Relaxed structures: Pnma P2O5(100) on P3221 SiO2(01-11)

2 cells of P2O5(100) on 2 of SiO2(01-11), with [010] along [2-1-10]; the film is strained by −0.3% and −3.6% in the plane and +1.1% along its normal. The learned potential PET-MAD placed the film on the substrate, for up to three pairs of terminations. DFT then relaxed up to 6 Å on each side of the interface, with the rest of the substrate held and the rest of the film rigid, and the same atoms of each slab alone.

The strained slab of Pnma P2O5(100) alone (80 O and 32 P atoms), relaxed in r2SCAN+rVV10:
112
Lattice="4.874 0 0 0 13.6808 0 0 0 33.6" pbc="T T F"
O 0.333 3.717 7.207
O 0.333 10.557 7.207
P 0.333 4.415 8.463
P 0.334 11.255 8.463
O 1.558 5.389 8.71
O 3.984 5.389 8.71
O 1.559 12.229 8.71
O 3.984 12.23 8.71
O 0.333 1.087 9.034
O 0.333 7.927 9.035
P 2.771 5.416 9.716
P 2.771 12.256 9.716
O 0.333 3.551 9.801
O 0.334 10.392 9.801
O 2.771 0.089 10.143
P 0.333 2.014 10.139
O 2.77 6.929 10.143
P 0.333 8.854 10.139
O 2.771 4.427 10.768
O 2.772 11.267 10.769
O 1.554 1.961 11.142
O 3.986 1.962 11.142
O 1.554 8.802 11.142
O 3.987 8.802 11.142
P 2.77 1.009 11.416
P 2.77 7.849 11.416
O 0.334 6.083 11.69
O 0.335 12.923 11.69
O 2.77 0.424 12.748
O 2.77 7.264 12.748
P 0.335 5.541 13.04
P 0.335 12.382 13.04
O 1.55 4.602 13.366
O 3.992 4.604 13.366
O 1.55 11.442 13.366
O 3.992 11.444 13.366
O 0.334 2.185 13.629
O 0.334 9.026 13.629
O 0.333 6.514 14.264
O 0.333 13.355 14.264
P 2.772 4.615 14.357
P 2.772 11.455 14.357
P 0.333 1.193 14.673
P 0.333 8.033 14.673
O 2.769 3.096 14.765
O 2.769 9.936 14.765
O 2.771 5.605 15.403
O 2.771 12.446 15.403
O 1.556 1.18 15.661
O 3.988 1.182 15.665
O 1.556 8.02 15.661
O 3.988 8.023 15.665
P 2.771 2.118 15.981
P 2.771 8.958 15.981
O 0.336 3.832 16.276
O 0.336 10.673 16.276
O 2.768 2.656 17.331
O 2.768 9.497 17.331
P 0.334 4.381 17.622
P 0.334 11.222 17.622
O 1.553 5.315 17.935
O 3.991 5.315 17.934
O 1.553 12.156 17.935
O 3.991 12.156 17.934
O 0.334 0.899 18.2
O 0.334 7.739 18.2
O 0.335 3.406 18.841
O 0.335 10.247 18.841
P 2.772 5.309 18.927
P 2.772 12.149 18.927
P 0.334 1.886 19.248
P 0.334 8.727 19.248
O 2.772 6.828 19.333
O 2.772 13.668 19.333
O 2.772 4.318 19.974
O 2.772 11.159 19.974
O 1.555 1.897 20.24
O 3.986 1.898 20.238
O 1.555 8.738 20.24
O 3.986 8.738 20.238
P 2.771 0.958 20.56
P 2.771 7.799 20.56
O 0.33 6.068 20.867
O 0.33 12.909 20.867
O 2.77 0.412 21.907
O 2.77 7.252 21.907
P 0.332 5.478 22.197
P 0.332 12.319 22.197
O 1.548 4.53 22.473
O 3.99 4.529 22.472
O 1.548 11.371 22.473
O 3.99 11.369 22.472
O 0.332 2.06 22.839
O 0.332 8.9 22.839
P 2.769 4.476 23.476
O 0.329 6.398 23.471
P 2.769 11.317 23.476
O 0.329 13.239 23.471
O 2.77 2.939 23.815
O 2.77 9.78 23.815
P 0.334 1.072 23.892
P 0.334 7.912 23.892
O 2.769 5.396 24.586
O 2.769 12.237 24.586
O 1.554 1.094 24.893
O 4 1.107 24.907
O 1.554 7.935 24.893
O 4 7.947 24.907
P 2.77 2.077 25.151
P 2.77 8.917 25.151
O 2.761 2.765 26.412
O 2.761 9.606 26.412
